Relaxed crystal structures

Ti2Ru4ZnAl (P4/mmm), relaxed in r2SCAN:
{"group": "P4/mmm", "cell": {"a": 4.278, "c": 6.056}, "sites": [["Al", "1a", 0, 0, 0], ["Zn", "1d", 0.5, 0.5, 0.5], ["Ti", "1b", 0, 0, 0.5], ["Ti", "1c", 0.5, 0.5, 0], ["Ru", "4i", 0, 0.5, 0.2471]]}

MgZr2Ru4In (P4/mmm), relaxed in r2SCAN:
{"group": "P4/mmm", "cell": {"a": 4.526, "c": 6.408}, "sites": [["In", "1a", 0, 0, 0], ["Mg", "1d", 0.5, 0.5, 0.5], ["Zr", "1b", 0, 0, 0.5], ["Zr", "1c", 0.5, 0.5, 0], ["Ru", "4i", 0, 0.5, 0.2532]]}
